Relaxed surfaces of MgZn7O8 (P3m1)

Miller indices refer to the conventional cell with roughly a = 6.5 Å, c = 5.2 Å. A slab's termination, or an adsorbate's site, needn't be the most stable one. Unless it was free, the lattice is the bulk crystal's, which may come from another functional.

A (10-10) slab (2 Mg, 16 O and 14 Zn atoms), relaxed in r2SCAN with the first 16 atoms held:
32
Lattice="5.2091 0 0 0 6.5029 0 0 0 23.71" pbc="T T F"
Zn 2.599 0 9.976
O 4.588 0 9.976
Zn 2.607 3.251 9.976
O 4.593 3.251 9.964
O 1.982 1.627 10.915
Zn 5.2 1.632 10.918
O 1.982 4.876 10.915
Zn 5.2 4.87 10.918
Zn 2.607 1.626 12.792
O 4.593 1.615 12.798
Zn 2.607 4.877 12.792
O 4.593 4.888 12.798
Mg 0 0 13.73
O 1.975 0 13.73
O 1.982 3.251 13.729
Zn 5.2 3.251 13.722
O 4.585 1.639 7.223
O 4.585 4.864 7.223
Zn 2.768 1.619 7.472
Zn 2.768 4.884 7.472
Zn 5.17 0 7.999
Mg 5.208 3.251 8.042
O 1.946 0 8.081
O 1.956 3.251 8.081
O 4.589 0 15.619
O 4.573 3.251 15.637
Zn 2.601 0 15.682
Zn 2.588 3.251 15.682
Zn 0.173 1.627 16.256
Zn 0.173 4.876 16.256
O 2.001 1.624 16.506
O 2.001 4.879 16.506

A (11-20) slab (4 Mg, 32 O and 28 Zn atoms), relaxed in r2SCAN:
64
Lattice="5.2091 0 0 0 11.2634 0 0 0 27.3393" pbc="T T F"
O 1.957 8.414 7.173
O 4.563 10.322 7.208
Zn 0.128 8.643 7.404
Zn 2.739 10.09 7.432
Mg 5.2 0.108 8.703
Zn 2.579 7.378 8.683
O 1.956 0.023 8.769
O 4.559 7.477 8.766
O 4.56 1.902 8.899
O 1.96 5.584 8.876
Zn 2.734 1.739 9.147
Zn 0.126 5.762 9.117
O 4.579 10.353 10.348
Zn 5.187 2.833 10.437
Zn 2.6 4.692 10.444
O 1.963 8.434 10.36
Zn 5.188 8.49 10.416
Zn 2.597 10.285 10.42
O 1.953 2.823 10.515
O 4.571 4.71 10.518
O 1.963 0.012 12
Zn 5.18 0.023 11.976
Zn 2.587 7.495 11.977
O 4.573 7.5 12
Zn 2.59 1.884 12.145
O 4.569 1.896 12.107
O 1.96 5.627 12.102
Mg 5.196 5.637 12.138
O 1.96 8.456 13.596
Zn 5.183 8.466 13.612
Zn 2.591 10.326 13.622
O 4.57 10.336 13.601
O 1.96 2.824 13.743
Zn 5.183 2.835 13.727
Zn 2.591 4.694 13.718
O 4.57 4.704 13.738
Mg 5.196 0.005 15.201
Zn 2.59 7.516 15.194
O 4.569 7.528 15.232
O 1.96 11.259 15.237
O 4.573 1.868 15.339
O 1.963 5.644 15.339
Zn 2.587 1.864 15.363
Zn 5.18 5.654 15.363
O 1.953 8.455 16.824
O 4.571 10.342 16.821
Zn 5.188 2.859 16.924
Zn 2.597 4.653 16.92
Zn 5.187 8.465 16.903
Zn 2.6 10.323 16.895
O 1.963 2.802 16.98
O 4.579 4.721 16.992
Zn 0.126 0.131 18.223
Zn 2.734 7.371 18.192
O 4.56 7.534 18.441
O 1.96 11.216 18.464
O 4.559 1.846 18.573
O 1.956 5.654 18.57
Mg 5.2 5.74 18.636
Zn 2.579 1.747 18.656
Zn 0.128 3.011 19.935
Zn 2.739 4.458 19.907
O 4.563 4.691 20.132
O 1.957 2.782 20.166

A (10-10) slab (2 Mg, 16 O and 14 Zn atoms), relaxed in r2SCAN with the first 16 atoms held:
32
Lattice="5.2091 0 0 0 6.5029 0 0 0 23.7183" pbc="T T F"
Zn 2.607 1.626 9.988
O 4.593 1.636 9.994
Zn 2.607 4.877 9.988
O 4.593 4.867 9.994
O 1.982 0 10.926
Zn 5.2 0 10.919
Mg 0 3.251 10.927
O 1.975 3.251 10.927
Zn 2.599 0 12.804
O 4.588 0 12.804
Zn 2.607 3.251 12.804
O 4.593 3.251 12.792
O 1.982 1.627 13.743
Zn 5.2 1.632 13.746
O 1.982 4.876 13.743
Zn 5.2 4.87 13.746
O 4.596 0 7.212
O 4.598 3.251 7.221
Zn 2.772 0 7.48
Zn 2.773 3.251 7.482
Zn 5.187 1.621 8.037
Zn 5.187 4.882 8.037
O 1.962 1.626 8.091
O 1.962 4.877 8.091
O 4.58 1.613 15.647
O 4.58 4.89 15.647
Zn 2.587 1.617 15.69
Zn 2.587 4.886 15.69
Zn 0.176 3.251 16.194
Mg 0.112 0 16.379
O 1.984 0 16.516
O 1.996 3.251 16.514

A (21-30) slab (5 Mg, 40 O and 35 Zn atoms), relaxed in r2SCAN with the first 32 atoms held:
80
Lattice="5.2091 0 0 0 17.2051 0 0 0 24.2593" pbc="T T F"
O 4.593 0.618 10.341
Zn 2.607 0.614 10.353
Zn 2.607 9.217 10.353
O 4.593 9.205 10.355
Mg 0 7.374 10.708
O 1.975 7.374 10.708
O 1.982 15.977 10.708
Zn 5.2 15.981 10.714
Zn 2.599 3.687 11.417
O 4.588 3.687 11.417
Zn 2.607 12.289 11.417
O 4.593 12.297 11.426
O 1.982 1.842 11.772
Zn 5.2 1.836 11.773
O 1.982 10.446 11.771
Zn 5.2 10.449 11.765
Zn 2.607 6.759 12.481
O 4.593 6.763 12.47
O 4.593 15.35 12.484
Zn 2.607 15.362 12.481
O 1.982 4.916 12.837
Zn 5.2 4.921 12.842
Mg 0 13.518 12.836
O 1.975 13.518 12.836
Zn 2.607 1.229 13.546
Zn 2.599 9.831 13.546
O 4.588 9.831 13.546
O 4.593 1.237 13.555
O 1.982 7.987 13.901
Zn 5.2 7.98 13.902
O 1.982 16.591 13.899
Zn 5.2 16.593 13.893
O 4.567 8.59 7.179
O 4.564 17.175 7.225
Zn 2.738 8.409 7.44
O 1.96 6.711 7.545
Zn 2.737 16.992 7.453
O 1.953 15.298 7.555
Zn 0.124 6.971 7.717
Zn 0.116 15.552 7.737
O 4.574 11.679 8.249
O 4.57 3.068 8.276
O 1.957 1.219 8.545
Mg 5.198 1.274 8.509
Zn 2.741 2.976 8.516
O 1.958 9.818 8.543
Zn 5.179 9.881 8.497
Zn 2.742 11.567 8.507
Zn 2.608 6.114 9.275
O 4.58 6.147 9.306
Zn 2.597 14.705 9.286
O 4.57 14.72 9.322
Zn 5.184 4.293 9.598
Zn 5.191 12.868 9.614
O 1.955 4.297 9.654
O 1.958 12.884 9.65
Zn 2.599 4.324 14.644
O 4.573 4.302 14.604
Zn 2.606 12.925 14.641
O 4.579 12.917 14.594
O 1.965 11.084 14.932
Mg 0.002 2.492 14.971
O 1.968 2.472 14.95
Zn 5.197 11.087 14.997
Zn 0.141 5.645 15.709
O 4.577 7.39 15.729
O 4.565 15.965 15.705
Zn 2.58 7.336 15.755
Zn 0.14 14.215 15.764
Zn 2.579 15.906 15.757
O 1.973 5.531 15.993
O 1.975 14.111 16.008
Zn 2.734 1.586 16.503
Zn 2.732 10.229 16.488
O 4.566 1.844 16.673
O 4.568 10.453 16.7
Zn 0.133 0.158 16.827
Mg 0.09 8.73 16.944
O 1.965 8.624 17.067
O 1.964 17.187 17.08

A (21-30) slab (5 Mg, 40 O and 35 Zn atoms), relaxed in r2SCAN with the first 32 atoms held:
80
Lattice="5.2091 0 0 0 17.2051 0 0 0 26.3878" pbc="T T F"
Zn 2.599 3.687 11.417
O 4.588 3.687 11.417
Zn 2.607 12.289 11.417
O 4.593 12.297 11.426
O 1.982 1.842 11.772
Zn 5.2 1.836 11.773
O 1.982 10.446 11.771
Zn 5.2 10.449 11.765
Zn 2.607 6.759 12.481
O 4.593 6.763 12.47
O 4.593 15.35 12.484
Zn 2.607 15.362 12.481
O 1.982 4.916 12.837
Zn 5.2 4.921 12.842
Mg 0 13.518 12.836
O 1.975 13.518 12.836
Zn 2.607 1.229 13.546
Zn 2.599 9.831 13.546
O 4.588 9.831 13.546
O 4.593 1.237 13.555
O 1.982 7.987 13.901
Zn 5.2 7.98 13.902
O 1.982 16.591 13.899
Zn 5.2 16.593 13.893
Zn 2.607 4.301 14.61
O 4.593 4.289 14.612
Zn 2.607 12.904 14.61
O 4.593 12.908 14.599
Mg 0 2.458 14.965
O 1.975 2.458 14.965
O 1.982 11.061 14.966
Zn 5.2 11.066 14.971
O 4.586 17.181 7.23
O 1.985 15.294 7.54
Zn 2.766 16.987 7.49
Zn 0.16 15.57 7.721
O 4.586 3.047 8.289
Mg 0.015 1.268 8.522
Zn 2.768 2.935 8.546
O 1.976 1.194 8.591
Zn 2.61 14.591 9.234
O 4.588 14.705 9.29
O 4.593 6.15 9.362
Zn 5.176 4.347 9.548
O 1.954 4.303 9.626
Zn 2.773 6.034 9.585
O 1.998 12.84 9.681
Zn 0.166 13.055 9.859
O 4.601 0.608 10.337
Zn 2.622 0.559 10.413
O 4.608 9.223 10.421
Zn 2.78 9.145 10.635
Mg 0.008 7.417 10.652
O 1.971 7.391 10.69
O 1.991 15.931 10.686
Zn 0.008 15.997 10.727
Zn 2.629 7.337 15.653
O 4.609 7.412 15.705
Zn 2.589 15.916 15.745
O 4.577 15.949 15.696
Zn 0.164 14.194 15.766
O 1.991 5.529 16.039
Zn 0.008 5.57 15.976
O 2 14.105 15.983
Zn 2.782 10.258 16.501
O 4.592 1.829 16.743
O 4.607 10.461 16.684
Zn 0.172 0.081 16.812
Zn 2.606 1.789 16.803
O 2.001 17.194 17.043
O 1.991 8.612 17.099
Mg 0.027 8.713 17.138
O 4.59 4.909 17.798
Zn 0.174 3.177 17.869
Zn 2.612 4.833 17.882
O 2 3.047 18.116
Zn 2.776 7.703 18.643
O 4.598 7.98 18.812
Zn 0.165 6.297 18.931
O 1.99 6.108 19.203

A (10-10) slab (3 Mg, 24 O and 21 Zn atoms), relaxed in r2SCAN with the first 24 atoms held:
48
Lattice="5.2091 0 0 0 6.5029 0 0 0 29.3417" pbc="T T F"
O 1.982 1.627 10.915
Zn 5.2 1.632 10.918
O 1.982 4.876 10.915
Zn 5.2 4.87 10.918
Zn 2.607 1.626 12.792
O 4.593 1.615 12.798
Zn 2.607 4.877 12.792
O 4.593 4.888 12.798
Mg 0 0 13.73
O 1.975 0 13.73
O 1.982 3.251 13.729
Zn 5.2 3.251 13.722
Zn 2.607 0 15.607
O 4.593 0 15.595
Zn 2.599 3.251 15.608
O 4.588 3.251 15.608
O 1.982 1.625 16.547
O 1.982 4.878 16.547
Zn 5.2 1.619 16.55
Zn 5.2 4.884 16.55
Zn 2.607 1.626 18.423
O 4.593 1.636 18.429
Zn 2.607 4.877 18.423
O 4.593 4.867 18.429
O 4.616 1.638 7.252
O 4.616 4.865 7.252
Zn 2.8 1.619 7.528
Zn 2.8 4.884 7.528
Zn 5.208 0 8.014
O 1.978 0 8.133
Mg 0.036 3.251 8.058
O 1.99 3.251 8.134
Zn 2.635 0 10.043
O 4.598 0 10.001
Zn 2.647 3.251 10.048
O 4.61 3.251 9.976
Zn 0.028 0 19.283
O 1.997 0 19.348
Mg 0.027 3.251 19.302
O 1.993 3.251 19.345
O 4.606 0 21.216
O 4.62 3.251 21.2
Zn 2.627 0 21.304
Zn 2.637 3.251 21.3
Zn 0.205 1.623 21.834
Zn 0.205 4.879 21.834
O 2.03 1.628 22.112
O 2.03 4.875 22.112
